Relaxed structures from a DFT study of the reaction OH* + MeSO3H → O3SMe* + H2O (surface group's replacement) on hydroxylated monoclinic ZrO2(-111), with 4.5 bridging OH per nm²

They can include metastable forms and reference structures, such as a clean host or a free molecule. Learned potentials proposed many of the starting structures, and made any amorphous part.

A slab (CH14O80SZr36), relaxed in r2SCAN+rVV10 with the first 45 atoms held:
132
Lattice="11.9703 0 0 -4.9808 11.1149 0 0 0 27.5" pbc="T T F"
H 0.136 2.003 6.001
H 6.455 5.707 6.001
H 0.808 9.414 6
H 7.439 2.71 6.131
H 1.79 6.416 6.131
H -3.862 10.115 6.135
O -0.314 2.757 6.399
O 6.005 6.461 6.4
O 0.357 10.167 6.4
O 7.946 3.331 6.665
O 2.297 7.037 6.664
O -3.355 10.739 6.665
O 10.665 0.424 7.316
O 5.014 4.129 7.315
O -0.636 7.834 7.316
O 4.15 0.677 7.63
O 8.146 0.699 7.563
Zr 9.684 2.355 7.648
O -1.501 4.382 7.631
O 2.496 4.404 7.561
Zr 4.033 6.059 7.648
O -3.154 8.109 7.562
O 4.819 8.087 7.63
Zr -1.617 9.764 7.648
Zr 3.741 2.632 8.046
Zr -1.91 6.337 8.046
Zr 4.411 10.042 8.046
Zr 6.226 0.108 8.101
Zr 0.575 3.813 8.1
Zr 6.894 7.518 8.101
O 1.75 2.014 8.175
O 8.07 5.719 8.178
O 2.42 9.424 8.178
Zr 0.501 0.4 8.405
Zr 6.821 4.106 8.405
Zr 1.17 7.811 8.405
O 5.89 2.14 8.743
O 0.24 5.845 8.743
O 6.559 9.55 8.743
O -0.659 2.231 9.026
O 5.661 5.936 9.027
O 0.01 9.641 9.027
O 8.57 3.07 9.241
O 2.919 6.775 9.241
O -2.731 10.48 9.24
O 3.792 2.999 9.997
O -1.839 6.729 9.986
O 4.458 10.421 9.984
O 6.683 0.196 10.313
O 1.041 3.895 10.326
O 7.345 7.606 10.314
O 0.249 0.322 10.542
O 6.559 4.017 10.549
O 0.913 7.718 10.543
Zr 5.561 2.031 10.848
Zr -0.086 5.734 10.859
Zr 6.211 9.452 10.858
O 4.247 0.461 11.026
O -1.404 4.182 11.003
O 4.915 7.872 11.048
Zr 0.404 9.738 11.126
Zr -0.281 2.341 11.171
Zr 6.038 6.044 11.184
Zr 8.619 3.567 11.251
Zr 2.973 7.242 11.268
Zr -2.679 10.965 11.267
O 9.738 1.749 11.402
O 4.082 5.415 11.405
O -1.544 9.141 11.433
Zr 8.443 0.166 11.594
Zr 2.773 3.851 11.605
Zr -2.872 7.569 11.557
O 1.78 1.856 11.911
O 8.109 5.597 11.861
O 2.456 9.272 11.875
O 7.307 1.995 12.113
O 1.649 5.689 12.129
O -3.995 9.404 12.081
O 5.216 10.371 12.425
O 4.535 2.867 12.464
O -1.1 6.613 12.461
O 0.467 10.252 13.149
O -0.21 2.863 13.179
O 6.069 6.432 13.208
O 8.987 3.695 13.381
O 3.331 7.337 13.417
O -2.353 11.028 13.45
O 8.079 0.037 13.7
O 2.439 3.731 13.722
O -3.177 7.478 13.666
Zr 7.826 5.478 14.011
Zr 2.227 9.159 14.014
Zr 1.504 1.779 14.052
O 0.282 0.154 14.343
Zr 7.782 2.101 14.31
O 6.58 3.855 14.264
O 0.899 7.618 14.286
Zr -3.635 9.442 14.276
Zr 4.585 3.246 14.409
Zr 2.099 5.782 14.352
Zr -1.084 7.027 14.404
Zr 5.217 10.679 14.432
O 6.376 8.819 14.455
O 9.823 1.562 14.715
Zr -0.571 10.962 14.668
Zr -1.35 3.597 14.761
O 0.148 5.229 14.811
O 4.167 5.19 14.825
O 5.852 1.477 14.856
Zr 4.971 7.246 14.852
O -1.599 9.08 15.013
O 3.318 1.665 15.135
O -2.336 5.523 15.114
O 3.947 9.165 15.125
O 6.737 6.221 15.711
O 1.074 9.973 15.739
O 0.3 2.554 15.762
O 8.683 3.17 16.016
O 2.973 6.835 16.04
H -0.037 1.77 16.216
H 1.598 10.604 16.243
H 8.234 3.92 16.421
H 7.121 6.733 16.429
H 2.541 7.594 16.448
O -3.983 9.405 16.543
O 5.887 10.672 16.677
O 5.895 8.273 17.196
S 6.649 9.52 17.189
C 7.011 9.909 18.868
H -4.406 10.845 18.889
H 7.607 9.098 19.28
H 6.065 10.002 19.396

A slab (CH14O80SZr36), relaxed in r2SCAN+rVV10 with the first 45 atoms held:
132
Lattice="11.9703 0 0 -4.9808 11.1149 0 0 0 27.5" pbc="T T F"
H 0.136 2.003 6.001
H 6.455 5.707 6.001
H 0.808 9.414 6
H 7.439 2.71 6.131
H 1.79 6.416 6.131
H -3.862 10.115 6.135
O -0.314 2.757 6.399
O 6.005 6.461 6.4
O 0.357 10.167 6.4
O 7.946 3.331 6.665
O 2.297 7.037 6.664
O -3.355 10.739 6.665
O 10.665 0.424 7.316
O 5.014 4.129 7.315
O -0.636 7.834 7.316
O 4.15 0.677 7.63
O 8.146 0.699 7.563
Zr 9.684 2.355 7.648
O -1.501 4.382 7.631
O 2.496 4.404 7.561
Zr 4.033 6.059 7.648
O -3.154 8.109 7.562
O 4.819 8.087 7.63
Zr -1.617 9.764 7.648
Zr 3.741 2.632 8.046
Zr -1.91 6.337 8.046
Zr 4.411 10.042 8.046
Zr 6.226 0.108 8.101
Zr 0.575 3.813 8.1
Zr 6.894 7.518 8.101
O 1.75 2.014 8.175
O 8.07 5.719 8.178
O 2.42 9.424 8.178
Zr 0.501 0.4 8.405
Zr 6.821 4.106 8.405
Zr 1.17 7.811 8.405
O 5.89 2.14 8.743
O 0.24 5.845 8.743
O 6.559 9.55 8.743
O -0.659 2.231 9.026
O 5.661 5.936 9.027
O 0.01 9.641 9.027
O 8.57 3.07 9.241
O 2.919 6.775 9.241
O -2.731 10.48 9.24
O 3.792 2.997 9.992
O -1.849 6.722 9.984
O 4.466 10.425 9.983
O 6.677 0.199 10.318
O 1.037 3.893 10.322
O 7.352 7.602 10.31
O 0.248 0.317 10.546
O 6.561 4.017 10.543
O 0.907 7.724 10.544
Zr 5.56 2.034 10.847
Zr 6.225 9.44 10.838
Zr -0.088 5.735 10.85
O 4.244 0.462 11.048
O -1.403 4.172 11.011
O 4.919 7.873 11.024
Zr -0.28 2.339 11.175
Zr 6.035 6.039 11.169
Zr 0.393 9.745 11.166
Zr 8.622 3.559 11.259
Zr 2.967 7.257 11.257
Zr -2.68 10.962 11.28
O 9.743 1.733 11.415
O 4.085 5.427 11.402
O -1.558 9.14 11.436
Zr 8.425 0.165 11.579
Zr 2.775 3.862 11.593
Zr -2.877 7.562 11.564
O 1.777 1.858 11.91
O 8.1 5.579 11.876
O 2.459 9.283 11.863
O 7.306 2 12.112
O 1.649 5.701 12.109
O -4.004 9.4 12.1
O 4.555 2.902 12.444
O -1.117 6.603 12.437
O 5.216 10.319 12.423
O -0.229 2.847 13.199
O 6.08 6.482 13.192
O 0.467 10.229 13.193
O 8.996 3.67 13.399
O 3.339 7.356 13.391
O -2.342 11.036 13.495
O 8.099 0.043 13.673
O 2.442 3.76 13.683
O -3.213 7.454 13.665
Zr 7.836 5.476 14.025
Zr 2.221 9.176 14.012
Zr 1.508 1.79 14.055
O 0.917 7.601 14.238
O 0.271 0.152 14.329
Zr 7.793 2.087 14.325
O 6.595 3.873 14.299
Zr 2.085 5.785 14.335
Zr -3.585 9.438 14.293
Zr 4.593 3.268 14.388
Zr -1.074 7.008 14.378
Zr 5.26 10.662 14.368
O 6.44 8.84 14.706
O 5.86 1.483 14.848
O 9.83 1.514 14.785
Zr -1.34 3.568 14.796
O 0.148 5.231 14.803
O 4.176 5.213 14.809
Zr 4.956 7.237 14.777
Zr -0.573 10.992 14.784
O -1.549 8.985 14.882
O 3.333 1.744 15.068
O -2.341 5.504 15.122
O 3.987 9.177 15.131
O 0.397 2.632 15.725
O 1.136 9.947 15.729
O 6.714 6.29 15.764
O 8.693 3.153 16.036
O 2.97 6.854 16.018
H 7.23 6.925 16.273
H 8.242 3.908 16.432
H 2.517 7.61 16.41
H 1.613 10.47 16.379
H 0.513 2.103 16.529
O -3.557 9.813 16.518
O -1.374 10.843 16.913
S -2.759 10.697 17.406
O 1.553 0.829 17.684
H -2.103 8.859 18.707
C -2.607 9.801 18.916
H -3.607 9.633 19.309
H -2.022 10.408 19.603

A slab (CH14O80SZr36), relaxed in r2SCAN+rVV10 with the first 45 atoms held:
132
Lattice="11.9703 0 0 -4.9808 11.1149 0 0 0 27.5" pbc="T T F"
H 0.136 2.003 6.001
H 6.455 5.707 6.001
H 0.808 9.414 6
H 7.439 2.71 6.131
H 1.79 6.416 6.131
H -3.862 10.115 6.135
O -0.314 2.757 6.399
O 6.005 6.461 6.4
O 0.357 10.167 6.4
O 7.946 3.331 6.665
O 2.297 7.037 6.664
O -3.355 10.739 6.665
O 10.665 0.424 7.316
O 5.014 4.129 7.315
O -0.636 7.834 7.316
O 4.15 0.677 7.63
O 8.146 0.699 7.563
Zr 9.684 2.355 7.648
O -1.501 4.382 7.631
O 2.496 4.404 7.561
Zr 4.033 6.059 7.648
O -3.154 8.109 7.562
O 4.819 8.087 7.63
Zr -1.617 9.764 7.648
Zr 3.741 2.632 8.046
Zr -1.91 6.337 8.046
Zr 4.411 10.042 8.046
Zr 6.226 0.108 8.101
Zr 0.575 3.813 8.1
Zr 6.894 7.518 8.101
O 1.75 2.014 8.175
O 8.07 5.719 8.178
O 2.42 9.424 8.178
Zr 0.501 0.4 8.405
Zr 6.821 4.106 8.405
Zr 1.17 7.811 8.405
O 5.89 2.14 8.743
O 0.24 5.845 8.743
O 6.559 9.55 8.743
O -0.659 2.231 9.026
O 5.661 5.936 9.027
O 0.01 9.641 9.027
O 8.57 3.07 9.241
O 2.919 6.775 9.241
O -2.731 10.48 9.24
O 3.794 3.007 9.988
O -1.852 6.72 9.99
O 4.471 10.431 9.98
O 6.68 0.197 10.322
O 1.034 3.901 10.317
O 7.357 7.601 10.315
O 0.241 0.316 10.545
O 6.564 4.023 10.545
O 0.909 7.727 10.548
Zr 5.56 2.033 10.843
Zr -0.089 5.74 10.849
Zr 6.233 9.438 10.839
O 4.249 0.462 11.03
O -1.405 4.172 11.01
O 4.917 7.869 11
Zr -0.281 2.342 11.171
Zr 6.039 6.046 11.17
Zr 2.971 7.25 11.246
Zr 0.38 9.757 11.2
Zr 8.621 3.562 11.261
Zr -2.684 10.968 11.266
O 9.746 1.729 11.424
O 4.094 5.427 11.411
O -1.559 9.14 11.43
Zr 8.428 0.167 11.568
Zr 2.771 3.863 11.587
Zr -2.872 7.568 11.587
O 1.775 1.876 11.884
O 8.101 5.583 11.888
O 2.458 9.28 11.859
O 7.303 2 12.106
O 1.653 5.699 12.111
O -3.996 9.402 12.097
O 4.537 2.887 12.435
O 5.188 10.269 12.421
O -1.102 6.598 12.452
O -0.228 2.859 13.197
O 6.103 6.551 13.196
O 0.459 10.21 13.252
O 8.995 3.66 13.396
O 3.351 7.357 13.38
O -2.289 11.08 13.409
O 8.104 0.043 13.668
O 2.439 3.753 13.687
O -3.19 7.469 13.694
Zr 1.516 1.777 14.026
Zr 7.85 5.485 14.025
Zr 2.25 9.155 13.96
O 0.233 0.185 14.122
O 6.587 3.886 14.247
Zr 7.754 2.079 14.313
Zr 2.108 5.785 14.335
O 0.949 7.59 14.268
Zr -3.567 9.499 14.316
Zr 4.596 3.26 14.372
Zr -1.048 6.987 14.396
Zr 5.262 10.679 14.354
O 5.83 1.491 14.834
O 9.826 1.516 14.803
Zr -1.354 3.546 14.784
O 4.193 5.222 14.777
Zr 4.975 7.239 14.79
O 0.188 5.201 14.873
O -1.464 8.947 14.871
O 6.508 8.917 14.865
Zr -0.737 10.98 14.853
O 3.304 1.783 15.123
O -2.325 5.472 15.114
O 4.012 9.156 15.093
O 0.372 2.535 15.762
O 6.717 6.273 15.764
O 1.294 9.968 15.77
O 8.615 3.136 16.033
O 3.004 6.829 16.027
O -2.85 10.584 15.981
H 0.889 3.111 16.335
H 7.227 6.884 16.306
H 1.674 0.186 16.432
H 8.157 3.89 16.421
H 2.533 7.531 16.492
H 7.097 1.123 17.248
S 0.959 10.19 17.221
O -0.328 10.903 17.154
H 3.146 10.841 17.721
C 7.151 0.2 17.823
O 1.013 8.988 17.993
H 6.93 0.386 18.873

A slab (CH14O80SZr36), relaxed in r2SCAN+rVV10 with the first 45 atoms held:
132
Lattice="11.9703 0 0 -4.9808 11.1149 0 0 0 27.5" pbc="T T F"
H 0.136 2.003 6.001
H 6.455 5.707 6.001
H 0.808 9.414 6
H 7.439 2.711 6.131
H 1.79 6.416 6.131
H -3.862 10.115 6.135
O -0.314 2.757 6.399
O 6.005 6.461 6.4
O 0.357 10.167 6.4
O 7.946 3.331 6.665
O 2.297 7.037 6.664
O -3.355 10.739 6.665
O 10.665 0.424 7.316
O 5.014 4.129 7.315
O -0.636 7.834 7.316
O 4.149 0.677 7.63
O 8.146 0.699 7.563
Zr 9.684 2.355 7.648
O -1.501 4.382 7.631
O 2.496 4.404 7.561
Zr 4.033 6.059 7.648
O -3.155 8.109 7.562
O 4.819 8.087 7.63
Zr -1.617 9.764 7.647
Zr 3.741 2.632 8.046
Zr -1.91 6.337 8.046
Zr 4.411 10.042 8.046
Zr 6.226 0.108 8.101
Zr 0.575 3.813 8.1
Zr 6.894 7.518 8.101
O 1.751 2.014 8.175
O 8.07 5.719 8.178
O 2.42 9.424 8.178
Zr 0.501 0.4 8.405
Zr 6.821 4.106 8.405
Zr 1.17 7.811 8.405
O 5.89 2.14 8.743
O 0.24 5.845 8.743
O 6.559 9.55 8.743
O -0.659 2.231 9.026
O 5.661 5.936 9.027
O 0.01 9.641 9.027
O 8.57 3.07 9.241
O 2.919 6.775 9.241
O -2.731 10.48 9.241
O 3.791 2.999 9.997
O -1.838 6.73 9.986
O 4.457 10.42 9.983
O 6.683 0.196 10.313
O 1.041 3.895 10.326
O 7.345 7.607 10.314
O 0.249 0.322 10.542
O 6.559 4.017 10.549
O 0.913 7.718 10.543
Zr 5.561 2.032 10.848
Zr -0.085 5.734 10.859
Zr 6.211 9.452 10.857
O 4.248 0.461 11.026
O -1.403 4.182 11.004
O 4.915 7.872 11.05
Zr 0.404 9.738 11.125
Zr -0.28 2.341 11.171
Zr 6.038 6.045 11.186
Zr 8.62 3.567 11.25
Zr 2.974 7.242 11.269
Zr -2.679 10.965 11.267
O 9.738 1.749 11.401
O 4.081 5.414 11.405
O -1.544 9.141 11.433
Zr 8.443 0.168 11.593
Zr 2.774 3.851 11.605
Zr -2.873 7.569 11.557
O 1.78 1.856 11.912
O 8.11 5.597 11.86
O 2.456 9.272 11.876
O 7.307 1.996 12.111
O 1.649 5.689 12.13
O -3.994 9.404 12.081
O 5.218 10.376 12.422
O 4.535 2.866 12.465
O -1.099 6.613 12.461
O 0.466 10.253 13.149
O -0.21 2.862 13.179
O 6.07 6.431 13.21
O 8.988 3.694 13.38
O 3.331 7.337 13.419
O -2.355 11.027 13.45
O 8.079 0.04 13.698
O 2.441 3.732 13.723
O -3.176 7.477 13.665
Zr 7.828 5.476 14.007
Zr 2.227 9.16 14.013
Zr 1.505 1.778 14.054
Zr 7.781 2.101 14.31
O 6.579 3.854 14.26
O 0.898 7.619 14.288
Zr -3.636 9.441 14.275
O 0.284 0.153 14.355
Zr 4.585 3.248 14.409
Zr 2.101 5.783 14.353
Zr -1.083 7.026 14.403
O 6.372 8.819 14.444
Zr 5.216 10.681 14.428
O 9.823 1.563 14.719
Zr -0.573 10.96 14.668
Zr -1.349 3.596 14.76
O 0.149 5.228 14.808
O 4.168 5.191 14.832
O 5.851 1.478 14.858
Zr 4.974 7.249 14.862
O -1.602 9.082 15.016
O 3.317 1.663 15.136
O -2.334 5.521 15.114
O 3.946 9.169 15.121
O 6.744 6.214 15.709
O 1.074 9.974 15.739
O 0.302 2.557 15.762
O 8.676 3.17 16.015
O 2.973 6.839 16.043
H -0.031 1.774 16.222
H 1.596 10.609 16.24
H 8.223 3.919 16.418
H 7.137 6.715 16.43
H 2.537 7.598 16.448
O -4.005 9.366 16.545
O 5.881 10.657 16.678
O 5.848 8.249 17.153
S 6.622 9.487 17.178
C 6.969 9.837 18.868
H -4.436 10.766 18.91
H 7.552 9.013 19.272
H 6.02 9.933 19.389
